Relaxed structures from a DFT study of the reaction O-H* + O-AlCl2* → (O)2AlCl* + HCl (later ligand exchange; following O-H* + AlCl3 → O-AlCl2* + HCl; the grafted Al is bonded to one O and one OH of the surface) on Si(100)-(2×1), with one OH and one H on each dimer, and every OH on the same side of the row

They can include metastable forms and reference structures, such as a clean host or a free molecule. Learned potentials proposed many of the starting structures, and made any amorphous part.

A slab (AlCl2H23O4Si56), relaxed in r2SCAN+rVV10 with the first 32 atoms held:
86
Lattice="10.8715 0 0 0 10.8715 0 0 0 25" pbc="T T F"
H 0.806 0.806 6.005
H 6.239 0.804 6
H 1.912 1.912 6.005
H 7.35 1.914 6
H 3.524 3.524 6.005
H 8.957 3.522 6
H 4.63 4.63 6.005
H 10.068 4.632 6
H 0.804 6.239 6
H 6.242 6.242 6.005
H 7.348 7.348 6.005
H 1.914 7.35 6
H 3.522 8.957 6
H 8.959 8.959 6.005
H 4.632 10.068 6
H 10.066 10.066 6.005
Si 0 0 6.928
Si 5.436 0 6.928
Si 2.718 2.718 6.928
Si 8.154 2.718 6.928
Si 0 5.436 6.928
Si 5.436 5.436 6.928
Si 2.718 8.154 6.928
Si 8.154 8.154 6.928
Si 4.077 1.359 8.287
Si 9.513 1.359 8.287
Si 1.359 4.077 8.287
Si 6.795 4.077 8.287
Si 4.077 6.795 8.287
Si 9.513 6.795 8.287
Si 1.359 9.513 8.287
Si 6.795 9.513 8.287
Si 8.128 0.022 9.641
Si 5.442 2.697 9.646
Si 10.849 2.745 9.643
Si 8.177 5.426 9.645
Si 2.695 5.456 9.647
Si 0.022 8.116 9.64
Si 5.414 8.178 9.646
Si 2.751 10.853 9.639
Si 1.38 1.373 10.909
Si 4.058 4.07 10.939
Si 6.796 6.805 10.932
Si 9.503 9.492 10.904
Si 6.781 1.355 11.07
Si 9.52 4.096 11.077
Si 1.357 6.784 11.088
Si 4.081 9.516 11.084
Si 5.457 5.411 12.232
Si 0.052 10.819 12.166
Si 2.691 2.73 12.289
Si 8.149 8.166 12.273
Si 8.145 2.726 12.434
Si 5.43 0.008 12.495
Si 0.01 5.43 12.511
Si 2.726 8.146 12.471
Si 9.635 1.285 13.553
Si 3.997 1.435 13.745
Si 6.735 4.13 13.735
Si 4.157 6.703 13.689
Si 9.446 6.874 13.743
Si 1.31 9.581 13.721
Si 1.399 3.996 13.827
Si 6.838 9.45 13.788
Si 8.731 10.416 14.819
Si 2.211 0.498 14.957
Si 0.43 2.146 14.977
Si 4.935 3.223 14.957
Si 3.229 4.955 14.981
Si 7.669 5.92 14.951
Si 5.923 7.593 14.965
Si 10.391 8.667 14.951
H 2.582 0.097 16.345
H 5.325 2.841 16.349
O 8.463 0.265 16.409
O 10.602 2.303 16.433
H 8.026 5.557 16.355
H 10.719 8.343 16.367
O 2.803 5.45 16.498
O 5.321 7.868 16.497
H 7.545 0.464 16.64
H 3.379 6.105 16.906
H 5.951 8.03 17.204
Al 9.613 1.365 17.479
Cl 8.075 2.453 18.442
Cl 10.708 10.821 18.587

A slab (AlCl2H23O4Si56), relaxed in r2SCAN+rVV10 with the first 32 atoms held:
86
Lattice="10.8715 0 0 0 10.8715 0 0 0 25" pbc="T T F"
H 0.806 0.806 6.006
H 6.239 0.804 6
H 1.912 1.912 6.006
H 7.35 1.914 6
H 3.524 3.524 6.006
H 8.957 3.522 6
H 4.63 4.63 6.006
H 10.068 4.632 6
H 0.804 6.239 6
H 6.242 6.242 6.006
H 7.348 7.348 6.006
H 1.914 7.35 6
H 3.522 8.957 6
H 8.959 8.959 6.006
H 4.632 10.068 6
H 10.066 10.066 6.006
Si 0 0 6.928
Si 5.436 0 6.928
Si 2.718 2.718 6.928
Si 8.154 2.718 6.928
Si 0 5.436 6.928
Si 5.436 5.436 6.928
Si 2.718 8.154 6.928
Si 8.154 8.154 6.928
Si 4.077 1.359 8.287
Si 9.513 1.359 8.287
Si 1.359 4.077 8.287
Si 6.795 4.077 8.287
Si 4.077 6.795 8.287
Si 9.513 6.795 8.287
Si 1.359 9.513 8.287
Si 6.795 9.513 8.287
Si 8.135 0.021 9.647
Si 5.473 2.694 9.639
Si 10.845 2.742 9.642
Si 8.165 5.414 9.646
Si 2.694 5.461 9.64
Si 0.018 8.147 9.648
Si 5.414 8.174 9.645
Si 2.737 10.841 9.642
Si 1.344 1.343 10.911
Si 4.094 4.083 10.9
Si 6.787 6.795 10.935
Si 9.515 9.527 10.945
Si 6.809 1.362 11.086
Si 9.5 4.074 11.078
Si 1.358 6.805 11.071
Si 4.075 9.506 11.081
Si 2.764 2.675 12.175
Si 8.176 8.13 12.247
Si 10.862 0.025 12.286
Si 5.423 5.433 12.262
Si 10.859 5.449 12.449
Si 8.168 2.711 12.506
Si 2.71 8.153 12.487
Si 5.451 10.859 12.463
Si 1.426 3.96 13.581
Si 4.016 1.402 13.705
Si 6.73 4.151 13.731
Si 6.87 9.424 13.702
Si 1.288 9.585 13.736
Si 9.593 1.317 13.823
Si 4.128 6.731 13.77
Si 9.453 6.853 13.759
Si 3.191 4.837 14.83
Si 2.235 0.493 14.941
Si 4.943 3.189 14.92
Si 0.588 2.263 14.975
Si 7.647 5.934 14.963
Si 5.943 7.655 14.967
Si 10.374 8.662 14.957
Si 8.633 10.343 14.963
H 2.63 0.138 16.335
H 5.244 2.864 16.346
H 7.981 5.552 16.363
H 10.748 8.328 16.36
O 0.452 2.906 16.46
O 2.53 5.038 16.452
O 5.444 8.076 16.491
O 8.02 10.622 16.486
H 6.003 8.7 16.966
H 8.596 0.173 17.13
H 3.137 5.447 17.087
Al 1.124 4.159 17.423
Cl 10.633 5.726 17.8
Cl 2.249 3.506 19.085

A slab (AlClH22O4Si56), relaxed in r2SCAN+rVV10 with the first 32 atoms held:
84
Lattice="10.8715 0 0 0 10.8715 0 0 0 25" pbc="T T F"
H 0.806 0.806 6.006
H 6.239 0.804 6
H 1.912 1.912 6.006
H 7.35 1.914 6
H 3.524 3.524 6.006
H 8.957 3.522 6
H 4.63 4.63 6.006
H 10.068 4.632 6
H 0.804 6.239 6
H 6.242 6.242 6.006
H 7.348 7.348 6.006
H 1.914 7.35 6
H 3.522 8.957 6
H 8.959 8.959 6.006
H 4.632 10.068 6
H 10.066 10.066 6.006
Si 0 0 6.928
Si 5.436 0 6.928
Si 2.718 2.718 6.928
Si 8.154 2.718 6.928
Si 0 5.436 6.928
Si 5.436 5.436 6.928
Si 2.718 8.154 6.928
Si 8.154 8.154 6.928
Si 4.077 1.359 8.287
Si 9.513 1.359 8.287
Si 1.359 4.077 8.287
Si 6.795 4.077 8.287
Si 4.077 6.795 8.287
Si 9.513 6.795 8.287
Si 1.359 9.513 8.287
Si 6.795 9.513 8.287
Si 8.133 0.024 9.647
Si 5.471 2.699 9.64
Si 10.845 2.74 9.643
Si 8.162 5.413 9.646
Si 2.697 5.462 9.642
Si 0.024 8.145 9.646
Si 5.412 8.175 9.646
Si 2.738 10.836 9.641
Si 1.346 1.338 10.908
Si 4.098 4.09 10.909
Si 6.777 6.787 10.936
Si 9.52 9.529 10.935
Si 6.804 1.365 11.085
Si 9.497 4.071 11.074
Si 1.366 6.811 11.076
Si 4.074 9.504 11.086
Si 2.767 2.668 12.166
Si 8.176 8.131 12.223
Si 10.863 0.02 12.286
Si 5.413 5.445 12.289
Si 10.868 5.44 12.436
Si 8.157 2.717 12.505
Si 2.725 8.147 12.508
Si 5.445 10.865 12.464
Si 1.46 3.977 13.562
Si 4.021 1.419 13.713
Si 6.721 4.149 13.746
Si 9.453 6.85 13.727
Si 6.876 9.42 13.677
Si 1.292 9.586 13.743
Si 9.581 1.315 13.814
Si 4.121 6.723 13.823
Si 2.224 0.515 14.938
Si 0.572 2.283 14.933
Si 4.921 3.215 14.941
Si 3.15 4.863 14.942
Si 10.371 8.649 14.945
Si 7.654 5.943 14.952
Si 5.955 7.678 14.976
Si 8.627 10.334 14.952
H 2.602 0.177 16.345
H 5.261 2.83 16.345
H 8.045 5.573 16.347
H 10.728 8.273 16.348
O 0.386 2.94 16.445
O 2.472 5.027 16.444
O 5.554 8.182 16.501
O 7.995 10.601 16.475
H 6.123 8.866 16.871
H 8.543 0.203 17.107
Al 1.15 4.267 17.179
Cl 0.452 4.943 19.002

A slab (AlClH22O4Si56), relaxed in r2SCAN+rVV10 with the first 32 atoms held:
84
Lattice="10.8715 0 0 0 10.8715 0 0 0 25" pbc="T T F"
H 0.806 0.806 6.006
H 6.239 0.804 6
H 1.912 1.912 6.006
H 7.35 1.914 6
H 3.524 3.524 6.006
H 8.957 3.522 6
H 4.63 4.63 6.006
H 10.068 4.632 6
H 0.804 6.239 6
H 6.242 6.242 6.006
H 7.348 7.348 6.006
H 1.914 7.35 6
H 3.522 8.957 6
H 8.959 8.959 6.006
H 4.632 10.068 6
H 10.066 10.066 6.006
Si 0 0 6.928
Si 5.436 0 6.928
Si 2.718 2.718 6.928
Si 8.154 2.718 6.928
Si 0 5.436 6.928
Si 5.436 5.436 6.928
Si 2.718 8.154 6.928
Si 8.154 8.154 6.928
Si 4.077 1.359 8.287
Si 9.513 1.359 8.287
Si 1.359 4.077 8.287
Si 6.795 4.077 8.287
Si 4.077 6.795 8.287
Si 9.513 6.795 8.287
Si 1.359 9.513 8.287
Si 6.795 9.513 8.287
Si 8.133 0.023 9.648
Si 5.473 2.692 9.638
Si 10.846 2.741 9.641
Si 8.161 5.42 9.648
Si 2.695 5.462 9.641
Si 0.017 8.147 9.648
Si 5.414 8.175 9.648
Si 2.744 10.834 9.639
Si 1.351 1.337 10.899
Si 4.099 4.085 10.899
Si 6.782 6.797 10.945
Si 9.51 9.526 10.945
Si 6.803 1.357 11.089
Si 9.497 4.075 11.071
Si 1.361 6.811 11.071
Si 4.08 9.505 11.089
Si 2.769 2.668 12.16
Si 0.003 0.018 12.273
Si 5.418 5.433 12.273
Si 8.16 8.148 12.259
Si 10.861 5.446 12.436
Si 8.16 2.716 12.496
Si 2.72 8.148 12.496
Si 5.451 10.856 12.483
Si 1.458 3.978 13.552
Si 4.019 1.418 13.709
Si 6.723 4.144 13.739
Si 9.452 6.856 13.74
Si 1.292 9.584 13.739
Si 9.595 1.316 13.786
Si 4.12 6.713 13.787
Si 6.873 9.435 13.752
Si 2.224 0.515 14.933
Si 0.574 2.284 14.921
Si 4.922 3.212 14.933
Si 3.152 4.862 14.921
Si 7.651 5.934 14.953
Si 5.935 7.653 14.983
Si 10.373 8.657 14.953
Si 8.655 10.373 14.983
H 2.598 0.18 16.341
H 5.256 2.838 16.341
O 0.393 2.948 16.434
O 2.488 5.043 16.434
H 8.03 5.556 16.35
H 10.752 8.278 16.35
O 5.544 8.168 16.508
O 8.14 10.764 16.508
H 8.72 0.446 17.038
H 4.998 7.586 17.042
Al 1.169 4.267 17.165
Cl 0.51 4.926 19.01

A slab (AlClH22O4Si56), relaxed in r2SCAN+rVV10 with the first 32 atoms held:
84
Lattice="10.8715 0 0 0 10.8715 0 0 0 25" pbc="T T F"
H 0.806 0.806 6.006
H 6.239 0.804 6
H 1.912 1.912 6.006
H 7.35 1.914 6
H 3.524 3.524 6.006
H 8.957 3.522 6
H 4.63 4.63 6.006
H 10.068 4.632 6
H 0.804 6.239 6
H 6.242 6.242 6.006
H 7.348 7.348 6.006
H 1.914 7.35 6
H 3.522 8.957 6
H 8.959 8.959 6.006
H 4.632 10.068 6
H 10.066 10.066 6.006
Si 0 0 6.928
Si 5.436 0 6.928
Si 2.718 2.718 6.928
Si 8.154 2.718 6.928
Si 0 5.436 6.928
Si 5.436 5.436 6.928
Si 2.718 8.154 6.928
Si 8.154 8.154 6.928
Si 4.077 1.359 8.287
Si 9.513 1.359 8.287
Si 1.359 4.077 8.287
Si 6.795 4.077 8.287
Si 4.077 6.795 8.287
Si 9.513 6.795 8.287
Si 1.359 9.513 8.287
Si 6.795 9.513 8.287
Si 8.133 0.023 9.648
Si 5.473 2.692 9.638
Si 10.846 2.741 9.641
Si 8.161 5.42 9.648
Si 2.695 5.462 9.641
Si 0.017 8.147 9.648
Si 5.413 8.175 9.648
Si 2.744 10.834 9.639
Si 1.351 1.337 10.899
Si 4.099 4.085 10.899
Si 6.781 6.797 10.945
Si 9.511 9.526 10.945
Si 6.803 1.357 11.089
Si 9.496 4.075 11.071
Si 1.361 6.811 11.071
Si 4.079 9.505 11.089
Si 2.77 2.667 12.159
Si 0.002 0.018 12.273
Si 5.418 5.434 12.273
Si 8.16 8.148 12.258
Si 10.861 5.446 12.436
Si 8.159 2.716 12.497
Si 2.72 8.148 12.496
Si 5.451 10.857 12.483
Si 1.458 3.978 13.55
Si 4.018 1.418 13.71
Si 6.723 4.144 13.74
Si 9.451 6.856 13.739
Si 1.292 9.585 13.739
Si 9.594 1.315 13.786
Si 4.12 6.713 13.786
Si 6.872 9.435 13.75
Si 2.223 0.515 14.933
Si 0.573 2.285 14.919
Si 4.921 3.213 14.934
Si 3.151 4.863 14.92
Si 7.651 5.935 14.953
Si 5.935 7.654 14.983
Si 10.373 8.656 14.953
Si 8.654 10.371 14.982
H 2.597 0.179 16.341
H 5.257 2.838 16.342
H 8.032 5.556 16.35
H 10.752 8.276 16.35
O 0.386 2.954 16.429
O 2.482 5.051 16.43
O 5.545 8.174 16.506
O 8.136 10.761 16.506
H 8.732 0.407 17.054
Al 1.142 4.293 17.145
H 5.019 7.584 17.051
Cl 0.431 5.004 18.952

A slab (AlClH22O4Si56), relaxed in r2SCAN+rVV10 with the first 32 atoms held:
84
Lattice="10.8715 0 0 0 10.8715 0 0 0 25" pbc="T T F"
H 0.806 0.806 6.006
H 6.239 0.804 6
H 1.912 1.912 6.006
H 7.35 1.914 6
H 3.524 3.524 6.006
H 8.957 3.522 6
H 4.63 4.63 6.006
H 10.068 4.632 6
H 0.804 6.239 6
H 6.242 6.242 6.006
H 7.348 7.348 6.006
H 1.914 7.35 6
H 3.522 8.957 6
H 8.959 8.959 6.006
H 4.632 10.068 6
H 10.066 10.066 6.006
Si 0 0 6.928
Si 5.436 0 6.928
Si 2.718 2.718 6.928
Si 8.154 2.718 6.928
Si 0 5.436 6.928
Si 5.436 5.436 6.928
Si 2.718 8.154 6.928
Si 8.154 8.154 6.928
Si 4.077 1.359 8.287
Si 9.513 1.359 8.287
Si 1.359 4.077 8.287
Si 6.795 4.077 8.287
Si 4.077 6.795 8.287
Si 9.513 6.795 8.287
Si 1.359 9.513 8.287
Si 6.795 9.513 8.287
Si 8.133 0.025 9.646
Si 5.47 2.7 9.64
Si 10.845 2.74 9.642
Si 8.162 5.413 9.646
Si 2.697 5.462 9.643
Si 0.025 8.145 9.646
Si 5.412 8.175 9.646
Si 2.737 10.836 9.64
Si 1.346 1.338 10.908
Si 4.098 4.091 10.91
Si 6.776 6.786 10.935
Si 9.52 9.529 10.933
Si 6.804 1.365 11.084
Si 9.497 4.071 11.074
Si 1.367 6.81 11.076
Si 4.073 9.503 11.086
Si 2.767 2.668 12.166
Si 8.176 8.13 12.22
Si 10.862 0.02 12.285
Si 5.412 5.447 12.29
Si 10.868 5.44 12.435
Si 8.157 2.717 12.505
Si 2.725 8.147 12.507
Si 5.445 10.865 12.462
Si 1.46 3.977 13.562
Si 4.02 1.419 13.712
Si 6.721 4.15 13.746
Si 9.453 6.85 13.724
Si 6.876 9.42 13.673
Si 1.292 9.587 13.741
Si 9.581 1.314 13.814
Si 4.121 6.724 13.826
Si 2.224 0.514 14.936
Si 0.571 2.282 14.932
Si 4.921 3.214 14.94
Si 3.148 4.863 14.943
Si 10.371 8.648 14.941
Si 8.627 10.331 14.949
Si 7.655 5.944 14.951
Si 5.957 7.68 14.975
H 2.602 0.174 16.342
H 5.263 2.828 16.343
H 8.048 5.575 16.346
H 10.727 8.272 16.345
O 0.384 2.938 16.445
O 2.469 5.027 16.445
O 5.564 8.192 16.5
O 7.995 10.591 16.473
H 6.136 8.882 16.857
H 8.56 0.156 17.117
Al 1.151 4.26 17.182
Cl 0.468 4.919 19.019

A slab (AlClH22O4Si56), relaxed in r2SCAN+rVV10 with the first 32 atoms held:
84
Lattice="10.8715 0 0 0 10.8715 0 0 0 25" pbc="T T F"
H 0.806 0.806 6.006
H 6.239 0.804 6
H 1.912 1.912 6.006
H 7.35 1.914 6
H 3.524 3.524 6.006
H 8.957 3.522 6
H 4.63 4.63 6.006
H 10.068 4.632 6
H 0.804 6.239 6
H 6.242 6.242 6.006
H 7.348 7.348 6.006
H 1.914 7.35 6
H 3.522 8.957 6
H 8.959 8.959 6.006
H 4.632 10.068 6
H 10.066 10.066 6.006
Si 0 0 6.928
Si 5.436 0 6.928
Si 2.718 2.718 6.928
Si 8.154 2.718 6.928
Si 0 5.436 6.928
Si 5.436 5.436 6.928
Si 2.718 8.154 6.928
Si 8.154 8.154 6.928
Si 4.077 1.359 8.287
Si 9.513 1.359 8.287
Si 1.359 4.077 8.287
Si 6.795 4.077 8.287
Si 4.077 6.795 8.287
Si 9.513 6.795 8.287
Si 1.359 9.513 8.287
Si 6.795 9.513 8.287
Si 8.133 0.025 9.646
Si 5.47 2.7 9.64
Si 10.845 2.74 9.643
Si 8.162 5.413 9.646
Si 2.697 5.462 9.643
Si 0.025 8.145 9.646
Si 5.412 8.175 9.646
Si 2.737 10.836 9.64
Si 1.346 1.338 10.908
Si 4.098 4.091 10.911
Si 6.776 6.786 10.935
Si 9.52 9.529 10.933
Si 6.803 1.365 11.085
Si 9.496 4.071 11.074
Si 1.367 6.811 11.076
Si 4.073 9.504 11.086
Si 2.768 2.667 12.166
Si 8.177 8.129 12.22
Si 10.862 0.02 12.285
Si 5.412 5.447 12.291
Si 10.868 5.44 12.434
Si 8.155 2.717 12.506
Si 2.725 8.148 12.508
Si 5.444 10.866 12.464
Si 1.46 3.976 13.56
Si 4.02 1.419 13.715
Si 6.72 4.15 13.748
Si 9.453 6.849 13.725
Si 6.877 9.419 13.673
Si 1.292 9.588 13.743
Si 9.58 1.314 13.813
Si 4.122 6.725 13.826
Si 2.223 0.516 14.94
Si 0.568 2.284 14.932
Si 4.919 3.216 14.944
Si 3.145 4.866 14.943
Si 10.372 8.647 14.941
Si 8.627 10.331 14.949
Si 7.657 5.943 14.953
Si 5.959 7.68 14.977
H 2.599 0.176 16.346
H 5.261 2.831 16.347
H 8.052 5.573 16.347
H 10.729 8.27 16.345
O 0.376 2.945 16.442
O 2.46 5.035 16.442
O 5.569 8.195 16.502
O 7.993 10.591 16.473
H 6.139 8.889 16.854
H 8.558 0.149 17.12
Al 1.124 4.286 17.165
Cl 0.396 4.989 18.966
